Relaxed surfaces of V4Mn3Fe (Im-3m)

Miller indices refer to the conventional cell with roughly a = 5.7 Å. A slab's termination, or an adsorbate's site, needn't be the most stable one. Unless it was free, the lattice is the bulk crystal's, which may come from another functional.

A (110) slab (3 Fe, 9 Mn and 12 V atoms, net moment 5.6 μB), relaxed in r2SCAN with the first 8 atoms held:
24
Lattice="5.1677 0 0 -1.7226 4.8722 0 0 0 25.1086" pbc="T T F"
Fe 0 0 11.499
V 2.584 0 11.499
V -0.861 2.436 11.499
Mn 1.723 2.436 11.499
V 0.861 1.218 13.609
Mn 3.445 1.218 13.609
Mn 0 3.654 13.609
V 2.584 3.654 13.609
V 2.584 0 7.244
V -0.861 2.436 7.244
Mn 0 0 7.36
Fe 1.723 2.436 7.439
V 0.861 1.218 9.397
Mn 3.447 1.217 9.385
Mn -0.002 3.655 9.385
V 2.584 3.655 9.397
Mn 0 0 15.722
V 2.584 0 15.7
V -0.861 2.436 15.7
Fe 1.723 2.436 15.736
Mn 3.451 1.214 17.729
Mn -0.006 3.658 17.729
V 0.865 1.223 17.876
V 2.58 3.649 17.876

A (211) slab (5 Fe, 15 Mn and 20 V atoms, net moment 10.5 μB), relaxed in r2SCAN with the first 16 atoms held:
40
Lattice="5.1677 0 0 0 8.4389 0 0 0 25.5224" pbc="T T F"
V 0.861 2.11 10.934
Mn 3.445 2.11 10.934
V 0.861 6.329 10.934
Mn 3.445 6.329 10.934
Fe 1.723 0 12.152
V 4.306 0 12.152
Mn 1.723 4.219 12.152
V 4.306 4.219 12.152
Mn 0 2.11 13.37
V 2.584 2.11 13.37
Mn 0 6.329 13.37
V 2.584 6.329 13.37
V 0.861 0 14.588
Mn 3.445 0 14.588
V 0.861 4.219 14.588
Fe 3.445 4.219 14.588
V 0.842 0 7.311
V 0.796 4.219 7.312
Mn 3.327 4.219 7.37
Fe 3.355 0 7.493
V 4.295 2.095 8.45
V 4.295 6.343 8.45
Mn 1.711 2.109 8.539
Mn 1.711 6.33 8.539
Mn 0.012 0 9.702
V 2.592 0 9.721
Fe 0.017 4.219 9.701
V 2.589 4.219 9.726
Mn 1.711 2.104 15.82
V 4.303 2.112 15.79
Mn 1.711 6.335 15.82
V 4.303 6.327 15.79
V 2.602 0 17.031
Fe 5.16 0 16.977
Mn 0.013 4.219 16.978
V 2.589 4.219 17.08
V 0.902 2.048 18.212
Mn 3.555 2.075 18.154
V 0.902 6.391 18.212
Mn 3.555 6.364 18.154

A (321) slab (7 Fe, 21 Mn and 28 V atoms, net moment 13.9 μB), relaxed in r2SCAN with the first 20 atoms held:
56
Lattice="5.1677 0 0 -1.7226 12.8906 0 0 0 25.7236" pbc="T T F"
Mn 1.723 0.921 11.267
V 4.306 0.921 11.267
V 0.861 7.366 11.267
Fe 3.445 7.366 11.267
Mn 1.723 5.064 12.064
V 4.306 5.064 12.064
V 0.861 11.509 12.064
Mn 3.445 11.509 12.064
Fe 0 2.762 12.862
V 2.584 2.762 12.862
V -0.861 9.208 12.862
Mn 1.723 9.208 12.862
V 0.861 0.46 13.659
Mn 3.445 0.46 13.659
Mn 0 6.906 13.659
V 2.584 6.906 13.659
V 0.861 4.604 14.457
Mn 3.445 4.604 14.457
Fe 0 11.049 14.457
V 2.584 11.049 14.457
V 2.563 12.494 7.301
Mn -0.079 12.445 7.391
V 0.868 10.14 8.028
V 4.291 3.686 8.109
Mn 3.44 10.177 8.151
Fe 1.631 3.648 8.292
V -0.898 7.791 8.827
Mn -0.022 1.387 8.932
V 2.565 1.425 8.853
Mn 1.692 7.835 8.936
V 2.569 5.512 9.636
Fe 1.726 11.977 9.65
Mn -0.004 5.519 9.714
V -0.856 11.985 9.693
Mn 0.001 9.669 10.449
V 0.861 3.227 10.484
Mn 3.453 3.238 10.462
V 2.583 9.674 10.473
V 0.864 8.745 15.233
Mn 1.723 2.303 15.268
V 4.312 2.309 15.252
Mn 3.437 8.726 15.262
V 2.583 -0.001 16.032
Fe 1.699 6.443 16.009
V -0.853 6.436 16.064
Mn -1.717 12.889 16.065
Mn 0.028 4.142 16.797
Mn 1.745 10.593 16.787
V 2.616 4.185 16.893
V -0.846 10.563 16.883
Fe 3.465 1.796 17.499
Mn 0.116 8.263 17.549
V 2.626 8.241 17.609
V 0.879 1.858 17.678
Mn 0.073 12.452 18.341
V 2.591 12.445 18.416

A (100) slab (4 Fe, 12 Mn and 16 V atoms, net moment 7.2 μB), relaxed in r2SCAN with the first 16 atoms held:
32
Lattice="5.9672 0 0 0 5.9672 0 0 0 25.0026" pbc="T T F"
Mn 0 0 10.264
Mn 2.984 0 10.264
Mn 0 2.984 10.264
Fe 2.984 2.984 10.264
V 1.492 1.492 11.755
V 4.475 1.492 11.755
V 1.492 4.475 11.755
V 4.475 4.475 11.755
Fe 0 0 13.247
Mn 2.984 0 13.247
Mn 0 2.984 13.247
Mn 2.984 2.984 13.247
V 1.492 1.492 14.739
V 4.475 1.492 14.739
V 1.492 4.475 14.739
V 4.475 4.475 14.739
Mn 2.984 0 7.207
Mn 0 2.984 7.207
Mn 2.984 2.984 7.235
Fe 0 0 7.411
V 1.487 1.487 8.729
V 4.48 1.487 8.729
V 1.487 4.48 8.729
V 4.48 4.48 8.729
Mn 0 0 16.237
Mn 2.984 0 16.227
Mn 0 2.984 16.227
Fe 2.984 2.984 16.253
V 1.485 1.485 17.661
V 4.482 1.485 17.661
V 1.485 4.482 17.661
V 4.482 4.482 17.661
